Relaxed structures: Hf4Pt3Au

In Hf4Pt3Au, every Pt atom was replaced by Co, Ni or Ir. Each began in the structure of Hf4Pt3Au, and the atoms and the lattice relaxed within its symmetry.

Hf4Pt3Au (Pm), relaxed in BEEF-vdW (VASP):
{"group": "Pm", "cell": {"a": 5.49, "b": 4.365, "c": 6.797, "beta": 108.32}, "sites": [["Au", "1a", 0.4662, 0, 0.8648], ["Hf", "1a", 0.0055, 0, 0.0024], ["Hf", "1a", 0.9914, 0, 0.496], ["Hf", "1b", 0.5708, 0.5, 0.1511], ["Hf", "1b", 0.572, 0.5, 0.6352], ["Pt", "1a", 0.4639, 0, 0.3666], ["Pt", "1b", 0.0955, 0.5, 0.2746], ["Pt", "1b", 0.0998, 0.5, 0.7743]]}

Hf4Pt3Au (Pm), relaxed in HISS (our DFT code):
{"group": "Pm", "cell": {"a": 5.449, "b": 4.348, "c": 6.688, "beta": 107.84}, "sites": [["Au", "1a", 0.4617, 0, 0.8637], ["Hf", "1a", 0.005, 0, 0.003], ["Hf", "1a", 0.9925, 0, 0.4967], ["Hf", "1b", 0.5703, 0.5, 0.1499], ["Hf", "1b", 0.5705, 0.5, 0.6348], ["Pt", "1a", 0.4607, 0, 0.3657], ["Pt", "1b", 0.0998, 0.5, 0.2754], ["Pt", "1b", 0.1046, 0.5, 0.7757]]}

Hf4Co3Au (Pm), relaxed in PBEsol (our DFT code):
{"group": "Pm", "cell": {"a": 5.18, "b": 4.067, "c": 6.581, "beta": 108.78}, "sites": [["Au", "1a", 0.4495, 0, 0.8588], ["Co", "1a", 0.4568, 0, 0.3633], ["Co", "1b", 0.0979, 0.5, 0.7747], ["Co", "1b", 0.107, 0.5, 0.2781], ["Hf", "1a", 0.0133, 0, 0.0137], ["Hf", "1a", 0.9904, 0, 0.4908], ["Hf", "1b", 0.5742, 0.5, 0.1614], ["Hf", "1b", 0.5759, 0.5, 0.6243]]}

Hf4Co3Au (Pm), relaxed in BEEF-vdW (VASP):
{"group": "Pm", "cell": {"a": 5.25, "b": 4.137, "c": 6.649, "beta": 108.7}, "sites": [["Au", "1a", 0.4514, 0, 0.8589], ["Co", "1a", 0.458, 0, 0.3634], ["Co", "1b", 0.0958, 0.5, 0.7748], ["Co", "1b", 0.1061, 0.5, 0.2776], ["Hf", "1a", 0.0144, 0, 0.0146], ["Hf", "1a", 0.9889, 0, 0.4904], ["Hf", "1b", 0.5749, 0.5, 0.1621], ["Hf", "1b", 0.5758, 0.5, 0.6233]]}

Hf4Co3Au (Pm), relaxed in HSE06 (our DFT code):
{"group": "Pm", "cell": {"a": 5.262, "b": 4.211, "c": 6.345, "beta": 108.21}, "sites": [["Au", "1a", 0.4533, 0, 0.8582], ["Co", "1a", 0.4577, 0, 0.3654], ["Co", "1b", 0.1018, 0.5, 0.7751], ["Co", "1b", 0.1043, 0.5, 0.2767], ["Hf", "1a", 0.019, 0, 0.0147], ["Hf", "1a", 0.9873, 0, 0.4905], ["Hf", "1b", 0.5693, 0.5, 0.1594], ["Hf", "1b", 0.5724, 0.5, 0.625]]}

Hf4Co3Au (Pm), relaxed in HISS (our DFT code) (doubtful: it relaxed to a cell whose proportions differ from the given one's by over 8%):
{"group": "Pm", "cell": {"a": 5.334, "b": 4.233, "c": 6.288, "beta": 110.94}, "sites": [["Au", "1a", 0.4569, 0, 0.8638], ["Co", "1a", 0.4574, 0, 0.3707], ["Co", "1b", 0.1037, 0.5, 0.2709], ["Co", "1b", 0.1055, 0.5, 0.7707], ["Hf", "1a", 0.022, 0, 0.0062], ["Hf", "1a", 0.9854, 0, 0.4834], ["Hf", "1b", 0.5619, 0.5, 0.1652], ["Hf", "1b", 0.5723, 0.5, 0.634]]}

Hf4Ni3Au (Pm), relaxed in PBEsol (our DFT code):
{"group": "Pm", "cell": {"a": 5.31, "b": 4.098, "c": 6.603, "beta": 111.27}, "sites": [["Au", "1a", 0.4539, 0, 0.8624], ["Hf", "1a", 0.0141, 0, 0.0038], ["Hf", "1a", 0.9912, 0, 0.4859], ["Hf", "1b", 0.5626, 0.5, 0.1628], ["Hf", "1b", 0.5763, 0.5, 0.6334], ["Ni", "1a", 0.4434, 0, 0.3661], ["Ni", "1b", 0.1075, 0.5, 0.7696], ["Ni", "1b", 0.1161, 0.5, 0.2811]]}

Hf4Ni3Au (Pm), relaxed in BEEF-vdW (VASP):
{"group": "Pm", "cell": {"a": 5.398, "b": 4.184, "c": 6.662, "beta": 112.02}, "sites": [["Au", "1a", 0.4563, 0, 0.8629], ["Hf", "1a", 0.0158, 0, 0.0023], ["Hf", "1a", 0.9877, 0, 0.4836], ["Hf", "1b", 0.5614, 0.5, 0.1643], ["Hf", "1b", 0.5788, 0.5, 0.6355], ["Ni", "1a", 0.4437, 0, 0.3678], ["Ni", "1b", 0.1076, 0.5, 0.7691], ["Ni", "1b", 0.1139, 0.5, 0.2796]]}

Hf4Ni3Au (Pm), relaxed in HSE06 (our DFT code):
{"group": "Pm", "cell": {"a": 5.412, "b": 4.163, "c": 6.599, "beta": 112.63}, "sites": [["Au", "1a", 0.4548, 0, 0.8657], ["Hf", "1a", 0.0156, 0, 0.0008], ["Hf", "1a", 0.9946, 0, 0.4838], ["Hf", "1b", 0.5594, 0.5, 0.1638], ["Hf", "1b", 0.5726, 0.5, 0.6363], ["Ni", "1a", 0.4454, 0, 0.3671], ["Ni", "1b", 0.1072, 0.5, 0.7682], ["Ni", "1b", 0.1155, 0.5, 0.2792]]}

Hf4Ni3Au (Pm), relaxed in HISS (our DFT code):
{"group": "Pm", "cell": {"a": 5.413, "b": 4.174, "c": 6.555, "beta": 112.99}, "sites": [["Au", "1a", 0.4555, 0, 0.8664], ["Hf", "1a", 0.0163, 0, 0.0006], ["Hf", "1a", 0.9945, 0, 0.4831], ["Hf", "1b", 0.5579, 0.5, 0.1634], ["Hf", "1b", 0.5717, 0.5, 0.637], ["Ni", "1a", 0.4452, 0, 0.3681], ["Ni", "1b", 0.1087, 0.5, 0.7673], ["Ni", "1b", 0.1153, 0.5, 0.2792]]}

Hf4Ir3Au (Pm), relaxed in PBEsol (our DFT code):
{"group": "Pm", "cell": {"a": 5.415, "b": 4.383, "c": 6.422, "beta": 109.22}, "sites": [["Au", "1a", 0.4639, 0, 0.8633], ["Hf", "1a", 0.0107, 0, 0], ["Hf", "1a", 0.9849, 0, 0.4892], ["Hf", "1b", 0.5679, 0.5, 0.1573], ["Hf", "1b", 0.5777, 0.5, 0.6399], ["Ir", "1a", 0.4641, 0, 0.3715], ["Ir", "1b", 0.0915, 0.5, 0.2702], ["Ir", "1b", 0.1043, 0.5, 0.7736]]}

Hf4Ir3Au (Pm), relaxed in BEEF-vdW (VASP):
{"group": "Pm", "cell": {"a": 5.486, "b": 4.431, "c": 6.532, "beta": 109.64}, "sites": [["Au", "1a", 0.4668, 0, 0.8638], ["Hf", "1a", 0.0133, 0, 0.0005], ["Hf", "1a", 0.9835, 0, 0.4879], ["Hf", "1b", 0.5672, 0.5, 0.1591], ["Hf", "1b", 0.5784, 0.5, 0.6393], ["Ir", "1a", 0.4651, 0, 0.3717], ["Ir", "1b", 0.0883, 0.5, 0.2697], ["Ir", "1b", 0.1025, 0.5, 0.773]]}

Hf4Ir3Au (Pm), relaxed in HSE06 (our DFT code):
{"group": "Pm", "cell": {"a": 5.505, "b": 4.447, "c": 6.385, "beta": 110.88}, "sites": [["Au", "1a", 0.4653, 0, 0.8658], ["Hf", "1a", 0.0163, 0, 0.9957], ["Hf", "1a", 0.983, 0, 0.4821], ["Hf", "1b", 0.5622, 0.5, 0.163], ["Hf", "1b", 0.5785, 0.5, 0.6466], ["Ir", "1a", 0.4638, 0, 0.3763], ["Ir", "1b", 0.0891, 0.5, 0.2656], ["Ir", "1b", 0.107, 0.5, 0.7699]]}

Hf4Ir3Au (Pm), relaxed in HISS (our DFT code):
{"group": "Pm", "cell": {"a": 5.511, "b": 4.471, "c": 6.321, "beta": 111.6}, "sites": [["Au", "1a", 0.4649, 0, 0.8675], ["Hf", "1a", 0.0172, 0, 0.9931], ["Hf", "1a", 0.9816, 0, 0.4785], ["Hf", "1b", 0.5608, 0.5, 0.1655], ["Hf", "1b", 0.5798, 0.5, 0.6506], ["Ir", "1a", 0.4633, 0, 0.3791], ["Ir", "1b", 0.0893, 0.5, 0.2633], ["Ir", "1b", 0.1082, 0.5, 0.7674]]}

Hf4Co3Au (Pm), held on the lattice of Hf4Pt3Au, relaxed in r2SCAN (our DFT code):
{"group": "Pm", "cell": {"a": 5.462, "b": 4.298, "c": 6.808, "beta": 108.27}, "sites": [["Au", "1a", 0.4472, 0, 0.8585], ["Co", "1a", 0.4608, 0, 0.3622], ["Co", "1b", 0.0975, 0.5, 0.7743], ["Co", "1b", 0.1117, 0.5, 0.2782], ["Hf", "1a", 0.0226, 0, 0.0211], ["Hf", "1a", 0.9919, 0, 0.4902], ["Hf", "1b", 0.5661, 0.5, 0.6175], ["Hf", "1b", 0.5674, 0.5, 0.1632]]}

Hf4Co3Au (Pm), held on the lattice of Hf4Pt3Au, relaxed in PBEsol (our DFT code):
{"group": "Pm", "cell": {"a": 5.421, "b": 4.294, "c": 6.736, "beta": 108.29}, "sites": [["Au", "1a", 0.4477, 0, 0.8586], ["Co", "1a", 0.4596, 0, 0.3621], ["Co", "1b", 0.0984, 0.5, 0.774], ["Co", "1b", 0.1111, 0.5, 0.2787], ["Hf", "1a", 0.0218, 0, 0.0186], ["Hf", "1a", 0.9915, 0, 0.4914], ["Hf", "1b", 0.5667, 0.5, 0.6202], ["Hf", "1b", 0.5682, 0.5, 0.1614]]}

Hf4Co3Au (Pm), held on the lattice of Hf4Pt3Au, relaxed in BEEF-vdW (VASP):
{"group": "Pm", "cell": {"a": 5.49, "b": 4.365, "c": 6.796, "beta": 108.31}, "sites": [["Au", "1a", 0.4512, 0, 0.8587], ["Co", "1a", 0.4614, 0, 0.3622], ["Co", "1b", 0.0928, 0.5, 0.773], ["Co", "1b", 0.1084, 0.5, 0.2783], ["Hf", "1a", 0.0234, 0, 0.0202], ["Hf", "1a", 0.9876, 0, 0.4906], ["Hf", "1b", 0.5687, 0.5, 0.6191], ["Hf", "1b", 0.5717, 0.5, 0.1629]]}

Hf4Co3Au (Pm), held on the lattice of Hf4Pt3Au, relaxed in HSE06 (our DFT code):
{"group": "Pm", "cell": {"a": 5.458, "b": 4.348, "c": 6.719, "beta": 107.92}, "sites": [["Au", "1a", 0.4495, 0, 0.858], ["Co", "1a", 0.4605, 0, 0.3627], ["Co", "1b", 0.1025, 0.5, 0.7751], ["Co", "1b", 0.1096, 0.5, 0.2786], ["Hf", "1a", 0.0286, 0, 0.025], ["Hf", "1a", 0.9893, 0, 0.4908], ["Hf", "1b", 0.5556, 0.5, 0.6126], ["Hf", "1b", 0.5695, 0.5, 0.1622]]}

Hf4Co3Au (Pm), held on the lattice of Hf4Pt3Au, relaxed in HISS (our DFT code):
{"group": "Pm", "cell": {"a": 5.45, "b": 4.349, "c": 6.686, "beta": 107.84}, "sites": [["Au", "1a", 0.4506, 0, 0.8581], ["Co", "1a", 0.4613, 0, 0.3637], ["Co", "1b", 0.1099, 0.5, 0.7786], ["Co", "1b", 0.1129, 0.5, 0.2784], ["Hf", "1a", 0.0286, 0, 0.0253], ["Hf", "1a", 0.9885, 0, 0.4895], ["Hf", "1b", 0.5469, 0.5, 0.6093], ["Hf", "1b", 0.5665, 0.5, 0.1619]]}
